Relaxed structures: I41/a ZrGeO4(112) on F-43m InSb(110)

2 cells of ZrGeO4(112) on 3 of InSb(110), with [11-1] along [001]; the film is strained by +3.6% and +0.6% in the plane and −1.8% along its normal. The learned potential PET-MAD placed the film on the substrate, for up to three pairs of terminations. DFT then relaxed up to 6 Å on each side of the interface, with the rest of the substrate held and the rest of the film rigid, and the same atoms of each slab alone.

The interface (28 Ge, 30 In, 112 O, 30 Sb and 28 Zr atoms), relaxed in r2SCAN+rVV10:
228
Lattice="0 6.5275 0 -13.847 0 0 0 0 56" pbc="T T F"
Sb -9.231 5.098 7.076
Sb -4.616 5.098 7.076
Sb 0 5.098 7.076
In -11.542 3.734 7.894
In -6.926 3.734 7.894
In -2.311 3.734 7.894
In -13.841 6.472 9.577
In -9.225 6.472 9.577
In -4.609 6.472 9.577
Sb -11.533 1.583 9.672
Sb -6.917 1.583 9.672
Sb -2.302 1.583 9.672
In -11.539 3.264 11.946
In -6.923 3.264 11.946
In -2.308 3.264 11.946
Sb -9.231 4.896 11.946
Sb -4.616 4.896 11.946
Sb 0 4.896 11.946
In -9.231 0 14.254
In -4.616 0 14.254
In 0 0 14.254
Sb -11.539 1.632 14.254
Sb -6.923 1.632 14.254
Sb -2.308 1.632 14.254
In -11.539 3.264 16.561
In -6.923 3.264 16.561
In -2.308 3.264 16.561
Sb -9.231 4.896 16.561
Sb -4.616 4.896 16.561
Sb 0 4.896 16.561
In -9.231 0 18.869
In -4.616 0 18.869
In 0 0 18.869
Sb -11.539 1.632 18.869
Sb -6.923 1.632 18.869
Sb -2.308 1.632 18.869
In -11.539 3.264 21.177
In -6.923 3.264 21.177
In -2.308 3.264 21.177
Sb -9.231 4.896 21.177
Sb -4.616 4.896 21.177
Sb 0 4.896 21.177
In -9.231 0 23.485
In -4.616 0 23.485
In 0 0 23.485
Sb -11.539 1.632 23.485
Sb -6.923 1.632 23.485
Sb -2.308 1.632 23.485
In -2.566 3.533 25.451
Sb -5.102 4.608 25.541
Sb -0.129 4.833 25.68
In -11.598 3.335 25.891
Sb -9.166 4.779 25.852
In -7.761 2.262 26.23
In -0.629 0.241 27.59
In -9.196 0.162 27.931
Sb -11.87 1.371 27.941
Sb -2.53 2.283 27.939
Sb -5.33 1.824 28.073
In -4.607 5.713 28.08
O -7.733 0.046 29.615
O -0.684 6.455 29.682
O -5.191 4.518 29.893
O -3.385 6.391 29.925
O -12.152 4.396 29.981
O -10.271 6.498 30.06
O -9.069 3.968 30.369
O -2.101 3.927 30.549
Ge -12.298 1.517 30.579
Ge -5.434 1.561 30.666
Ge -10.61 4.864 30.68
Zr -1.895 1.451 30.824
O -0.002 2.449 30.829
Zr -7.181 4.926 30.798
Ge -3.6 4.855 30.771
Zr -0.157 4.852 30.803
Zr -8.845 1.468 30.942
O -6.957 2.552 30.899
O -3.891 2.119 31.442
O -10.807 2.153 31.438
O -12.694 0.044 31.592
O -5.843 0.054 31.588
O -8.536 6.247 32.009
O -1.683 6.224 31.966
O -10.912 4.72 32.448
O -4.074 4.7 32.467
O -13.738 4.48 32.849
O -6.841 4.499 32.829
O -8.657 2.336 32.885
O -1.731 2.317 32.861
O -12.542 1.992 33.44
O -5.621 1.995 33.426
Zr -10.662 2.931 33.573
Ge -7.117 2.92 33.587
Zr -3.708 2.9 33.574
Ge -0.208 2.895 33.581
Zr -12.324 6.156 33.602
Zr -5.412 6.152 33.619
Ge -8.904 6.146 33.737
Ge -1.978 6.15 33.701
O -3.493 0.543 33.817
O -10.403 0.552 33.811
O -0.425 0.188 34.348
O -7.346 0.189 34.365
O -9.203 4.55 34.416
O -2.293 4.554 34.402
O -11.991 4.33 34.739
O -5.092 4.319 34.736
O -7.482 2.784 35.309
O -0.559 2.784 35.309
O -10.281 2.533 35.646
O -3.358 2.533 35.646
O -12.142 0.382 35.712
O -5.219 0.382 35.712
O -9.088 0.041 36.235
O -2.165 0.041 36.235
Ge -10.601 0.955 36.399
Zr -7.166 0.969 36.418
Ge -3.678 0.955 36.399
Zr -0.243 0.969 36.418
Ge -12.349 4.198 36.477
Zr -8.863 4.184 36.458
Ge -5.426 4.198 36.477
Zr -1.939 4.184 36.458
O -6.938 5.108 36.642
O -0.015 5.108 36.642
O -12.673 2.62 37.231
O -5.749 2.62 37.231
O -10.808 4.768 37.163
O -3.885 4.768 37.163
O -8.546 2.367 37.566
O -1.622 2.367 37.566
O -10.944 0.835 38.139
O -4.02 0.835 38.139
O -13.743 0.584 38.475
O -6.82 0.584 38.475
O -8.681 4.961 38.542
O -1.757 4.961 38.542
O -12.55 4.619 39.065
O -5.627 4.619 39.065
Zr -10.628 5.548 39.248
Ge -7.139 5.533 39.229
Zr -3.705 5.548 39.248
Ge -0.216 5.533 39.229
Zr -12.325 2.235 39.288
Ge -8.887 2.249 39.306
Zr -5.401 2.235 39.288
Ge -1.964 2.249 39.306
O -10.4 3.159 39.472
O -3.477 3.159 39.472
O -7.347 2.819 39.993
O -0.423 2.819 39.993
O -9.211 0.671 40.061
O -2.288 0.671 40.061
O -12.007 0.418 40.396
O -5.084 0.418 40.396
O -7.482 5.414 40.968
O -0.559 5.414 40.968
O -10.281 5.163 41.305
O -3.358 5.163 41.305
O -12.142 3.012 41.372
O -5.219 3.012 41.372
O -9.088 2.67 41.895
O -2.165 2.67 41.895
Ge -12.349 0.3 42.136
Zr -8.863 0.286 42.117
Ge -5.426 0.3 42.136
Zr -1.939 0.286 42.117
Ge -10.601 3.584 42.058
Zr -7.166 3.599 42.078
Ge -3.678 3.584 42.058
Zr -0.243 3.599 42.078
O -6.938 1.21 42.302
O -0.015 1.21 42.302
O -10.808 0.87 42.823
O -3.885 0.87 42.823
O -12.673 5.25 42.891
O -5.749 5.25 42.891
O -8.546 4.997 43.225
O -1.622 4.997 43.225
O -10.943 3.51 43.792
O -4.019 3.51 43.792
O -13.756 3.209 44.132
O -6.833 3.209 44.132
O -8.684 1.059 44.163
O -1.761 1.059 44.163
O -12.509 0.691 44.718
O -5.586 0.691 44.718
Ge -7.116 1.587 44.828
Ge -0.192 1.587 44.828
Zr -10.621 1.735 44.887
Zr -3.698 1.735 44.887
Zr -12.377 4.794 44.999
Ge -8.795 4.772 44.952
Zr -5.453 4.794 44.999
Ge -1.872 4.772 44.952
O -10.317 5.694 45.297
O -3.393 5.694 45.297
O -9.18 3.254 45.715
O -2.257 3.254 45.715
O -7.339 5.425 45.698
O -0.415 5.425 45.698
O -12.015 3.033 46.083
O -5.091 3.033 46.083
O -7.473 1.506 46.532
O -0.55 1.506 46.532
O -10.187 1.225 46.854
O -3.264 1.225 46.854
O -12.101 5.534 47.075
O -5.178 5.534 47.075
Ge -10.441 6.055 47.18
Ge -3.518 6.055 47.18
O -9.038 5.278 47.805
O -2.114 5.278 47.805
Zr -7.111 6.463 47.811
Zr -0.188 6.463 47.811
Ge -12.291 2.846 47.921
Zr -8.823 2.784 47.852
Ge -5.368 2.846 47.921
Zr -1.9 2.784 47.852
O -13.813 3.759 48.199
O -6.89 3.759 48.199
O -12.541 1.177 48.416
O -5.617 1.177 48.416
O -10.708 3.315 48.504
O -3.785 3.315 48.504
O -8.303 1.175 48.856
O -1.379 1.175 48.856

The strained slab of I41/a ZrGeO4(112) alone (28 Ge, 112 O and 28 Zr atoms), relaxed in r2SCAN+rVV10:
168
Lattice="0 6.5275 0 -13.847 0 0 0 0 33.6" pbc="T T F"
O -7.777 6.508 7.208
O -0.854 6.508 7.208
O -12.291 4.368 7.569
O -5.368 4.368 7.57
O -10.474 6.517 7.668
O -3.551 6.517 7.668
O -9.183 3.935 7.87
O -2.26 3.935 7.87
Zr -8.96 1.225 8.246
Zr -2.037 1.225 8.246
Ge -10.71 4.844 8.151
Ge -3.787 4.844 8.151
Zr -7.259 4.901 8.21
Zr -0.335 4.901 8.21
O -7.031 2.403 8.27
O -0.107 2.403 8.27
Ge -12.544 1.627 8.877
Ge -5.621 1.627 8.877
O -10.893 2.162 8.998
O -3.97 2.163 8.998
O -12.813 6.463 9.223
O -5.889 6.463 9.223
O -8.603 6.18 9.53
O -1.679 6.18 9.53
O -10.976 4.658 9.988
O -4.054 4.657 9.988
O -8.733 2.269 10.369
O -1.81 2.269 10.369
O -13.82 4.438 10.36
O -6.896 4.437 10.36
O -12.68 1.991 10.765
O -5.756 1.991 10.765
Zr -10.62 2.899 11.065
Ge -7.274 2.913 11.114
Zr -3.696 2.899 11.065
Ge -0.351 2.914 11.114
Zr -12.374 5.959 11.179
Zr -5.45 5.959 11.179
Ge -8.954 6.103 11.235
Ge -2.03 6.103 11.235
O -10.482 0.47 11.352
O -3.559 0.471 11.352
O -7.391 0.111 11.905
O -0.468 0.111 11.905
O -9.234 4.483 11.938
O -2.311 4.483 11.938
O -12.059 4.178 12.275
O -5.136 4.178 12.275
O -7.527 2.696 12.841
O -0.604 2.696 12.841
O -12.187 0.294 13.245
O -5.263 0.294 13.245
O -10.326 2.445 13.178
O -3.403 2.445 13.178
O -9.133 6.48 13.768
O -2.21 6.48 13.768
Ge -10.646 0.866 13.931
Ge -3.723 0.866 13.931
Zr -7.211 0.881 13.951
Zr -0.287 0.881 13.951
Ge -12.394 4.11 14.009
Zr -8.908 4.096 13.99
Ge -5.471 4.11 14.009
Zr -1.984 4.096 13.99
O -6.983 5.02 14.175
O -0.06 5.02 14.175
O -10.853 4.68 14.696
O -3.93 4.68 14.696
O -12.718 2.532 14.764
O -5.794 2.532 14.764
O -8.591 2.279 15.098
O -1.667 2.279 15.098
O -10.989 0.747 15.671
O -4.065 0.747 15.671
O -13.788 0.496 16.008
O -6.864 0.496 16.008
O -8.725 4.872 16.075
O -1.802 4.872 16.075
O -12.595 4.531 16.597
O -5.671 4.531 16.597
Zr -12.369 2.147 16.82
Zr -5.446 2.147 16.82
Ge -8.932 2.161 16.839
Ge -2.009 2.161 16.839
Ge -7.184 5.445 16.761
Ge -0.261 5.445 16.761
Zr -10.673 5.459 16.78
Zr -3.749 5.459 16.78
O -10.445 3.071 17.005
O -3.521 3.071 17.005
O -7.391 2.731 17.526
O -0.468 2.731 17.526
O -9.256 0.583 17.593
O -2.332 0.583 17.593
O -12.052 0.33 17.928
O -5.129 0.33 17.928
O -7.527 5.325 18.501
O -0.604 5.325 18.501
O -10.326 5.074 18.837
O -3.403 5.074 18.837
O -12.187 2.923 18.904
O -5.263 2.923 18.904
O -9.133 2.582 19.427
O -2.21 2.582 19.427
Zr -8.908 0.198 19.65
Zr -1.984 0.198 19.65
Ge -10.646 3.496 19.591
Zr -7.211 3.511 19.61
Ge -3.723 3.496 19.591
Zr -0.287 3.511 19.61
Ge -12.394 0.212 19.669
Ge -5.471 0.212 19.669
O -6.983 1.122 19.834
O -0.06 1.122 19.834
O -10.853 0.782 20.355
O -3.93 0.782 20.355
O -12.718 5.162 20.423
O -5.794 5.162 20.423
O -8.591 4.908 20.758
O -1.667 4.908 20.758
O -10.988 3.421 21.324
O -4.064 3.421 21.324
O -8.729 0.971 21.696
O -1.806 0.971 21.696
O -13.801 3.12 21.665
O -6.878 3.12 21.665
O -12.554 0.603 22.251
O -5.631 0.603 22.251
Ge -7.16 1.499 22.36
Ge -0.237 1.499 22.36
Zr -10.666 1.646 22.42
Zr -3.743 1.646 22.42
Zr -12.422 4.706 22.531
Ge -8.84 4.684 22.484
Zr -5.498 4.706 22.531
Ge -1.917 4.684 22.484
O -10.361 5.605 22.83
O -3.438 5.605 22.83
O -9.225 3.166 23.248
O -2.302 3.166 23.248
O -7.384 5.337 23.23
O -0.46 5.337 23.23
O -12.06 2.945 23.615
O -5.136 2.945 23.615
O -7.518 1.418 24.064
O -0.595 1.418 24.064
O -10.232 1.137 24.386
O -3.309 1.137 24.386
O -12.146 5.446 24.607
O -5.222 5.446 24.607
Ge -10.486 5.966 24.713
Ge -3.562 5.966 24.713
O -9.082 5.189 25.338
O -2.159 5.189 25.338
Zr -7.156 6.374 25.344
Zr -0.233 6.374 25.344
Zr -8.868 2.695 25.384
Zr -1.944 2.695 25.384
Ge -12.336 2.758 25.454
Ge -5.413 2.758 25.454
O -6.935 3.671 25.732
O -0.011 3.671 25.732
O -12.585 1.088 25.948
O -5.662 1.088 25.948
O -10.753 3.227 26.037
O -3.829 3.227 26.037
O -8.347 1.087 26.389
O -1.424 1.087 26.389
